Relaxed point defects in Zr3BeSi3 (Cmcm)

Each is one defect in a periodic cell, named by the atoms that it adds and removes. Nearby atoms may have rearranged, and its site needn't be the most stable one. Unless it was free, the lattice is the bulk crystal's, which may come from another functional.

One Zr vacancy (Be10Si30Zr29), relaxed in r2SCAN:
69
Lattice="0 9.7289 0 -9.3529 -4.8645 0 0 0 12.6237" pbc="T T T"
Be -3.739 -0.017 0.04
Be -5.614 4.847 0.04
Be 0 9.663 0.002
Si -5.615 0.748 1.203
Si -1.851 0.775 1.199
Si -7.502 5.64 1.199
Si -3.738 5.612 1.203
Si 0 5.557 1.213
Zr -5.61 -2.04 1.273
Zr -7.49 2.833 1.258
Zr -3.743 2.825 1.273
Zr -1.863 7.698 1.258
Si -7.554 -2.649 3.095
Zr -7.484 0.046 3.149
Zr -3.733 0.038 3.144
Si -1.799 2.215 3.095
Zr -5.62 4.902 3.144
Zr -1.869 4.91 3.149
Si 0 7.078 3.132
Zr 0 0.034 3.168
Si -5.61 2.204 3.152
Si -3.743 7.069 3.152
Zr -5.619 -2.043 5.044
Zr -7.488 2.832 5.04
Zr -3.734 2.821 5.044
Zr 0 2.826 5.049
Zr -1.865 7.697 5.04
Si -5.612 0.753 5.096
Si -1.885 0.77 5.087
Si -7.468 5.634 5.087
Si -3.741 5.617 5.096
Si 0 5.617 5.092
Be -7.482 -0.002 6.302
Be -3.741 -0.002 6.315
Be 0 0.016 6.283
Be -5.612 4.863 6.315
Be -1.871 4.862 6.302
Si -5.618 -0.756 7.526
Si -1.865 -0.754 7.514
Si -7.488 4.111 7.514
Si -3.735 4.108 7.526
Si 0 4.111 7.514
Zr -7.489 -2.834 7.581
Zr -5.606 2.037 7.577
Zr -1.864 2.031 7.581
Zr -3.747 6.902 7.577
Zr 0 6.895 7.573
Si -5.623 -2.208 9.477
Zr -7.496 -0.034 9.481
Zr -3.739 -0.034 9.473
Si -7.485 2.658 9.471
Si -3.73 2.656 9.477
Si 0 2.682 9.484
Zr -5.614 4.83 9.473
Zr -1.857 4.83 9.481
Si -1.868 7.522 9.471
Zr 0 9.708 9.476
Zr -7.492 -2.829 11.369
Si -5.614 -0.754 11.432
Si -1.869 -0.763 11.414
Zr -5.602 2.032 11.357
Zr -1.861 2.036 11.369
Si -7.484 4.101 11.414
Si -3.739 4.11 11.432
Zr -3.751 6.897 11.357
Zr 0 6.873 11.375
Si 0 4.087 11.483
Be -7.466 0.095 12.577
Be -1.887 4.96 12.577

One Be vacancy (Be9Si30Zr30), relaxed in r2SCAN:
69
Lattice="0 9.7289 0 -9.3529 -4.8645 0 0 0 12.6237" pbc="T T T"
Be -7.483 0 0
Be -3.713 0 0
Be -5.64 4.864 0
Be -1.87 4.864 0
Si -5.604 0.744 1.204
Si -1.765 0.721 1.156
Si -7.588 5.585 1.156
Si -3.749 5.609 1.204
Si 0 5.628 1.207
Zr -5.613 -2.048 1.262
Zr -7.462 2.806 1.273
Zr -3.74 2.816 1.262
Zr 0 2.853 1.281
Zr -1.891 7.671 1.273
Si -7.474 -2.673 3.141
Zr -3.732 0.031 3.142
Si -1.879 2.191 3.141
Zr -5.621 4.895 3.142
Si 0 7.08 3.146
Zr -7.482 0.027 3.156
Zr 0 0.033 3.187
Si -5.606 2.201 3.153
Zr -1.871 4.892 3.156
Si -3.747 7.066 3.153
Zr -5.611 -2.035 5.048
Zr -7.479 2.825 5.048
Zr -3.742 2.829 5.048
Zr 0 2.828 5.041
Zr -1.874 7.689 5.048
Si -5.607 0.751 5.099
Si -1.875 0.757 5.104
Si -7.478 5.621 5.104
Si -3.745 5.615 5.099
Si 0 5.621 5.103
Be -7.481 0 6.312
Be -3.741 0 6.312
Be 0 0 6.312
Be -5.612 4.864 6.312
Be -1.871 4.864 6.312
Si -5.607 -0.751 7.524
Si -1.875 -0.757 7.519
Si -7.478 4.107 7.519
Si -3.745 4.113 7.524
Si 0 4.108 7.521
Zr -7.479 -2.825 7.576
Zr -5.611 2.035 7.576
Zr -1.874 2.04 7.576
Zr -3.742 6.9 7.576
Zr 0 6.901 7.583
Zr 0 9.696 9.437
Si -5.606 -2.201 9.47
Zr -7.482 -0.027 9.468
Zr -3.732 -0.031 9.482
Si 0 2.649 9.477
Si -7.474 2.673 9.482
Si -3.747 2.663 9.47
Zr -5.621 4.834 9.482
Zr -1.871 4.837 9.468
Si -1.879 7.538 9.482
Zr 0 6.876 11.343
Zr -7.462 -2.806 11.351
Si -5.604 -0.744 11.419
Zr -5.613 2.048 11.362
Zr -1.891 2.058 11.351
Si -3.749 4.12 11.419
Si 0 4.101 11.417
Zr -3.74 6.913 11.362
Si -1.765 -0.721 11.467
Si -7.588 4.144 11.467

One Si vacancy (Be10Si29Zr30), relaxed in r2SCAN:
69
Lattice="0 9.7289 0 -9.3529 -4.8645 0 0 0 12.6237" pbc="T T T"
Be -3.738 0 0.01
Be -5.615 4.865 0.01
Be 0 9.703 0.013
Si -5.642 0.748 1.204
Si -1.859 0.756 1.211
Si -7.494 5.621 1.211
Si -3.711 5.612 1.204
Zr -5.609 -2.041 1.256
Zr -7.481 2.834 1.276
Zr -3.744 2.824 1.256
Zr 0 2.864 1.251
Zr -1.872 7.698 1.276
Si -7.486 -2.65 3.148
Zr -3.743 0.036 3.142
Si -1.867 2.214 3.148
Zr -5.61 4.9 3.142
Si 0 7.007 3.09
Zr -7.471 0.049 3.173
Zr 0 0.028 3.166
Si -5.611 2.212 3.154
Zr -1.882 4.914 3.173
Si -3.741 7.076 3.154
Zr -5.615 -2.029 5.043
Zr -7.495 2.838 5.043
Zr -3.738 2.836 5.043
Zr 0 2.845 5.036
Zr -1.857 7.702 5.043
Si -5.619 0.76 5.096
Si -1.869 0.761 5.1
Si -7.484 5.626 5.1
Si -3.734 5.625 5.096
Si 0 5.634 5.092
Be -7.487 0.001 6.31
Be -3.742 0.004 6.306
Be -5.611 4.868 6.306
Be -1.866 4.866 6.31
Be 0 9.727 6.31
Si -5.612 -0.758 7.52
Si -1.873 -0.755 7.523
Si -7.48 4.109 7.523
Si -3.741 4.107 7.52
Si 0 4.108 7.52
Zr -7.483 -2.831 7.578
Zr -5.618 2.032 7.58
Zr -1.87 2.033 7.578
Zr -3.735 6.896 7.58
Zr 0 6.899 7.582
Si -5.613 -2.211 9.469
Zr -7.48 -0.038 9.461
Zr -3.737 -0.036 9.475
Si -7.498 2.658 9.481
Si -3.739 2.654 9.469
Si 0 2.667 9.479
Zr -5.616 4.828 9.475
Zr -1.873 4.827 9.461
Si -1.855 7.523 9.481
Zr 0 9.701 9.468
Zr -7.483 -2.837 11.358
Si -5.611 -0.755 11.416
Si -1.867 -0.76 11.422
Zr -5.617 2.034 11.361
Zr -1.87 2.027 11.358
Si -7.486 4.105 11.422
Si -3.742 4.11 11.416
Si 0 4.133 11.449
Zr -3.735 6.899 11.361
Zr 0 6.877 11.396
Be -7.472 -0.028 12.562
Be -1.88 4.836 12.562
